Relaxed structures from a DFT study of these cases:
- rutile TiO2 with 1 La for Ti and 1 F for O in 8 formula units; lowest arrangement found, stress-free
- anatase TiO2 with 1 La for Ti and 1 F for O in 8 formula units; lowest arrangement found, stress-free
- α-PbO2-type TiO2 with 1 La for Ti and 1 F for O in 8 formula units; lowest arrangement found, stress-free

They can include metastable forms, forms that only their symmetry keeps from distorting, and reference structures, such as a clean host or a free molecule. Many lattices were held, and may come from another functional. Learned potentials proposed many of the starting structures, and made any amorphous part.

A crystal, started in the rutile structure (LaTi7O15F), loosely relaxed in PBEsol with the lattice free:
{"group": "Cm", "cell": {"a": 9.906, "b": 11.868, "c": 6.4, "beta": 129.83}, "sites": [["F", "2a", 0.4226, 0, 0.8042], ["La", "2a", 0.0573, 0, 0.3994], ["O", "2a", 0.2585, 0.5, 0.1324], ["O", "2a", 0.3129, 0, 0.1741], ["O", "2a", 0.4942, 0.5, 0.9196], ["O", "4b", 0.1072, 0.3821, 0.6741], ["O", "4b", 0.1228, 0.3815, 0.3104], ["O", "4b", 0.1333, 0.1474, 0.7085], ["O", "4b", 0.1622, 0.1575, 0.3325], ["O", "4b", 0.2823, 0.2668, 0.144], ["O", "4b", 0.4402, 0.2591, 0.8271], ["Ti", "2a", 0.0514, 0.5, 0.4242], ["Ti", "4b", 0.1194, 0.3704, 0.9962], ["Ti", "4b", 0.1373, 0.1289, 0.0098], ["Ti", "4b", 0.2001, 0.2622, 0.5834]]}

A crystal, started in the rutile structure (1 F, 1 La, 15 O and 7 Ti atoms), relaxed in PBEsol with the lattice free:
24
Lattice="5.4068 5.3758 -0.0144 4.536 -4.5078 -0.0029 -4.9599 -0.4262 -5.9114" pbc="T T T"
O 3.244 -1.184 -5.833
Ti 4.551 0.079 -5.804
F 1.928 1.783 -5.744
O 0.771 -1.064 -4.848
O -0.896 0.895 -4.73
Ti 2.199 -2.362 -4.582
O 4.205 1.407 -4.394
O 1.34 4.141 -4.401
Ti 2.947 2.952 -4.332
O 1.335 -3.29 -3.009
O 2.791 -1.314 -2.952
La 0.534 0.245 -2.969
Ti 5.412 0.851 -3
O 2.006 1.997 -3.013
O 3.762 3.792 -3.001
O 5.858 -0.367 -1.585
O 4.224 1.416 -1.594
Ti 2.274 -2.249 -1.489
Ti 2.788 2.794 -1.524
O 3.586 -3.636 -1.218
O 0.767 -1.124 -1.109
Ti 4.559 0.1 -0.176
O 1.945 1.814 -0.228
O 3.244 -1.185 -0.113

A crystal, started in the rutile structure (1 F, 1 La, 15 O and 7 Ti atoms), relaxed in r2SCAN+rVV10 with the lattice free:
24
Lattice="5.3286 5.3098 -0.0128 4.5372 -4.5196 -0.0027 -4.9226 -0.3883 -5.9588" pbc="T T T"
O 3.236 -1.204 -5.885
Ti 4.541 0.055 -5.848
F 1.869 1.746 -5.781
O 0.788 -1.058 -4.886
O -0.91 0.898 -4.785
Ti 2.2 -2.368 -4.624
O 4.157 1.368 -4.43
Ti 2.902 2.916 -4.363
O 1.304 4.112 -4.431
O 1.334 -3.277 -3.037
O 2.841 -1.347 -2.97
La 0.485 0.23 -2.991
Ti 5.342 0.796 -3.022
O 1.968 1.974 -3.03
O 3.724 3.756 -3.033
O 5.831 -0.402 -1.598
O 4.18 1.381 -1.603
Ti 2.284 -2.25 -1.5
Ti 2.74 2.753 -1.531
O 3.57 -3.646 -1.212
O 0.779 -1.123 -1.117
Ti 4.554 0.079 -0.178
O 1.89 1.78 -0.232
O 3.239 -1.201 -0.108

A crystal, started in the rutile structure (1 F, 1 La, 15 O and 7 Ti atoms), relaxed in LDA with the lattice free:
24
Lattice="5.3081 5.275 -0.0211 4.5019 -4.4722 -0.002 -4.8905 -0.3896 -5.8805" pbc="T T T"
O 3.201 -1.175 -5.81
Ti 4.505 0.071 -5.776
F 1.896 1.736 -5.722
O 0.766 -1.064 -4.837
O -0.872 0.911 -4.714
Ti 2.186 -2.335 -4.556
O 4.149 1.378 -4.374
O 1.302 4.072 -4.384
Ti 2.9 2.903 -4.316
O 1.351 -3.262 -2.991
La 0.511 0.215 -2.953
Ti 5.332 0.796 -2.988
O 1.968 1.958 -3.007
O 3.708 3.744 -2.985
O 2.759 -1.284 -2.942
O 5.781 -0.402 -1.58
O 4.168 1.388 -1.595
Ti 2.257 -2.232 -1.481
Ti 2.734 2.739 -1.515
O 3.569 -3.593 -1.204
O 0.759 -1.13 -1.094
Ti 4.505 0.094 -0.182
O 1.903 1.753 -0.231
O 3.198 -1.178 -0.11

A crystal, started in the columbite structure (1 F, 1 La, 15 O and 7 Ti atoms), loosely relaxed in PBEsol with the lattice free:
24
Lattice="0.077 -0.013 4.9644 4.6449 5.5719 0.0565 -4.7771 5.6808 -0.0862" pbc="T T T"
O -1.61 8.048 0.132
O -1.119 4.897 0.395
O -1.263 2.12 0.475
O 3.606 4.942 0.472
Ti -0.07 0.97 1.297
Ti 2.348 3.786 1.343
La -0.055 6.91 1.253
Ti -2.332 3.906 1.385
O 1.296 2.095 2.097
O 1.095 4.838 2.122
O -3.639 5.009 2.15
O 1.522 7.99 2.354
O -1.263 9.059 2.728
O -1.162 3.585 2.931
O 3.648 6.239 2.962
F -1.329 6.244 3.134
Ti -2.699 7.58 3.749
Ti 0.088 4.602 3.814
Ti 2.493 7.416 3.818
Ti 0.011 10.104 3.814
O 1.165 6.223 4.3
O -3.7 6.263 4.54
O 1.193 3.42 4.612
O 1.194 9.03 4.795

A crystal, started in the columbite structure (1 F, 1 La, 15 O and 7 Ti atoms), loosely relaxed in PBEsol with the lattice free:
24
Lattice="-0.0802 -0.0036 4.9906 4.6659 5.5534 -0.0784 -4.7727 5.6415 0.0704" pbc="T T T"
O 3.863 5.029 0.138
O -1.258 2.124 0.323
O -1.387 7.675 0.44
O -1.135 4.93 0.456
Ti 0.016 0.986 1.141
Ti -0.039 6.648 1.136
Ti -2.481 3.802 1.292
La 2.245 4.09 1.356
O 1.199 2.001 2.099
O -3.678 4.924 2.107
O 1.223 7.754 2.051
O 0.569 5.267 2.335
O 3.449 6.138 2.666
O -1.405 3.404 2.922
F -1.432 6.271 3.017
O -1.207 8.935 3.146
Ti 2.344 7.324 3.625
Ti -0.001 10.149 3.729
Ti -0.257 4.575 3.829
Ti -2.591 7.559 3.874
O 1.095 3.438 4.293
O -3.701 6.337 4.631
O 1.208 9 4.572
O 0.982 6.227 4.709

A crystal, started in the columbite structure (1 F, 1 La, 15 O and 7 Ti atoms), loosely relaxed in PBEsol with the lattice free:
24
Lattice="-0.1063 -0.0546 5.0458 4.8156 5.6374 -0.1594 -4.6985 5.5405 0.0372" pbc="T T T"
O 4.077 5.141 -0.003
O 1.061 5.976 -0.036
O -1.255 2.078 0.328
F -1.177 7.595 0.419
O -1.122 4.854 0.547
Ti 0.089 0.962 1.054
La 2.434 4.138 1.142
Ti -2.407 3.705 1.186
Ti 0.088 6.461 1.503
O 1.307 2.024 2.02
O -3.636 4.795 2.045
O 1.371 7.723 2.04
O 0.919 5.15 2.467
O 3.727 6.194 2.548
O -1.299 3.358 2.891
O -1.17 6.205 3.028
O -1.135 8.905 3.132
Ti 2.715 7.567 3.43
Ti -2.486 7.36 3.63
Ti 0.163 10.106 3.552
Ti -0.096 4.69 4.003
O 1.062 3.323 4.371
O 1.403 8.957 4.451
O -3.569 6.213 4.581

A crystal, started in the columbite structure (1 F, 1 La, 15 O and 7 Ti atoms), loosely relaxed in PBEsol with the lattice free:
24
Lattice="0.2155 -0.1552 5.0372 4.6753 5.295 0.0262 -5.2067 5.735 -0.3734" pbc="T T T"
O -1.915 7.683 -0.245
O 1.483 8.607 0.064
O 3.598 4.579 0.335
O -1.055 4.767 0.269
F -1.139 1.918 0.38
La -0.131 6.915 1.109
Ti 0.193 0.741 1.188
Ti 2.262 3.503 1.209
Ti -2.308 4.211 1.572
O -4.165 5.046 1.738
O 1.32 1.935 1.981
O 1.166 4.65 2.012
O -1.674 8.76 2.355
O -1.822 5.905 2.487
O 1.35 8.047 2.493
O -1.069 3.429 2.873
O 3.636 5.902 2.883
Ti -0.742 10.248 3.228
Ti -2.707 7.277 3.356
Ti 0.31 4.344 3.818
Ti 2.397 7.41 3.82
O 1.153 5.998 4.193
O -4.016 6.073 4.171
O 1.436 3.143 4.555

A crystal, started in the columbite structure (1 F, 1 La, 15 O and 7 Ti atoms), loosely relaxed in PBEsol with the lattice free:
24
Lattice="0.0393 -0.0159 4.964 4.7976 5.6773 0.0202 -4.6661 5.5694 -0.0543" pbc="T T T"
O -1.213 2.218 0.163
O 3.741 5.049 0.372
O -1.075 7.703 0.409
O -1.247 5.015 0.595
Ti -2.487 3.825 1.086
Ti 0.085 1.111 1.292
Ti 2.624 3.905 1.275
Ti 0.053 6.616 1.378
O 1.247 5.04 1.762
O -3.67 4.979 2.024
O 1.288 7.758 2.024
O 1.229 2.171 2.293
O -1.477 3.215 2.578
O 3.727 6.31 2.837
O -0.971 6.373 2.895
O -1.145 9.128 2.883
Ti 2.549 7.554 3.577
La 0.081 4.318 3.724
Ti 0.097 10.259 3.656
Ti -2.241 7.334 3.87
O 1.389 9.133 4.443
F 1.229 6.402 4.507
O -3.559 6.226 4.593
O 1.666 3.246 4.8

A crystal, started in the columbite structure (1 F, 1 La, 15 O and 7 Ti atoms), loosely relaxed in PBEsol with the lattice free:
24
Lattice="-0.0646 0.0009 4.9913 4.6644 5.571 -0.0588 -4.7153 5.6131 0.061" pbc="T T T"
O -0.783 5.124 0.186
O -1.243 2.064 0.407
O -1.285 7.716 0.376
O 3.663 4.848 0.528
Ti 0.032 6.589 1.115
La -2.388 4.053 1.228
Ti -0.109 1.046 1.265
Ti 2.233 3.66 1.282
O 1.063 4.874 2.027
O 1.256 2.12 2.124
O 1.237 7.606 2.057
F -3.836 5.222 2.499
O -1.188 6.196 2.752
O 3.51 6.212 2.881
O -1.418 8.982 2.966
O -1.174 3.381 3.149
Ti 2.29 7.374 3.626
Ti 0.099 4.557 3.696
Ti -2.35 7.274 3.775
Ti -0.322 10.149 3.932
O 1.004 8.992 4.278
O 1.131 6.295 4.548
O 1.28 3.414 4.609
O -3.646 6.192 4.847

A crystal, started in the columbite structure (1 F, 1 La, 15 O and 7 Ti atoms), relaxed in PBEsol with the lattice free:
24
Lattice="-0.1068 0.1118 4.9587 4.571 5.4351 0.0265 -4.8363 5.6542 0.2249" pbc="T T T"
O -1.256 5.175 0.322
F -1.17 2.061 0.411
O -3.841 5.536 0.398
O 3.264 4.872 0.474
O -1.077 8.063 0.459
Ti -0.111 6.636 1.235
Ti 1.986 3.767 1.319
Ti -2.692 4.208 1.418
Ti -0.191 0.715 1.477
O 1.143 2.054 1.658
O 0.909 5.004 2.069
O 1.143 7.828 2.159
O -3.922 5.051 2.729
O -1.14 6.307 2.679
O -1.473 3.702 2.862
O 3.493 6.345 3.102
O -1.697 9.177 3.052
Ti -0.192 4.81 3.742
Ti 2.105 7.491 3.714
La -2.832 7.163 4.032
Ti -0.512 9.761 4.346
O 0.943 3.656 4.535
O 0.855 6.363 4.508
O 1.204 8.894 4.79

A crystal, started in the columbite structure (1 F, 1 La, 15 O and 7 Ti atoms), loosely relaxed in r2SCAN+rVV10 with the lattice free:
24
Lattice="-0.1048 0.1064 4.9678 4.5768 5.449 0.0223 -4.8186 5.6484 0.2177" pbc="T T T"
O -1.242 5.171 0.314
F -1.172 2.073 0.417
O -3.83 5.528 0.396
O 3.258 4.897 0.473
O -1.069 8.077 0.466
Ti -0.093 6.651 1.233
Ti 1.998 3.77 1.314
Ti -2.667 4.198 1.411
Ti -0.19 0.714 1.478
O 1.14 2.058 1.653
O 0.928 5.01 2.068
O 1.165 7.827 2.156
O -3.897 5.042 2.723
O -1.129 6.302 2.669
O -1.45 3.685 2.857
O -1.666 9.177 3.045
O 3.518 6.346 3.116
Ti -0.183 4.809 3.737
Ti 2.119 7.492 3.721
La -2.829 7.159 4.033
Ti -0.495 9.771 4.338
O 0.948 3.66 4.54
O 0.867 6.366 4.511
O 1.218 8.894 4.786

A crystal, started in the columbite structure (1 F, 1 La, 15 O and 7 Ti atoms), loosely relaxed in LDA with the lattice free:
24
Lattice="-0.103 0.1155 4.9287 4.549 5.3828 0.0346 -4.7522 5.549 0.2281" pbc="T T T"
O -1.217 5.091 0.318
F -1.163 2.071 0.434
O -3.767 5.436 0.423
O 3.239 4.869 0.484
O -1.052 7.98 0.486
Ti -0.07 6.548 1.224
Ti 2.008 3.708 1.297
Ti -2.628 4.117 1.399
Ti -0.19 0.711 1.477
O 1.132 2.034 1.649
O 0.93 4.94 2.055
O 1.188 7.708 2.146
O -3.834 4.954 2.721
O -1.105 6.208 2.658
O -1.426 3.615 2.853
O -1.62 9.03 3.033
O 3.529 6.227 3.153
Ti -0.164 4.745 3.703
Ti 2.128 7.399 3.711
La -2.77 7.048 4.018
Ti -0.47 9.672 4.311
O 0.973 3.611 4.505
O 0.867 6.283 4.482
O 1.22 8.774 4.758
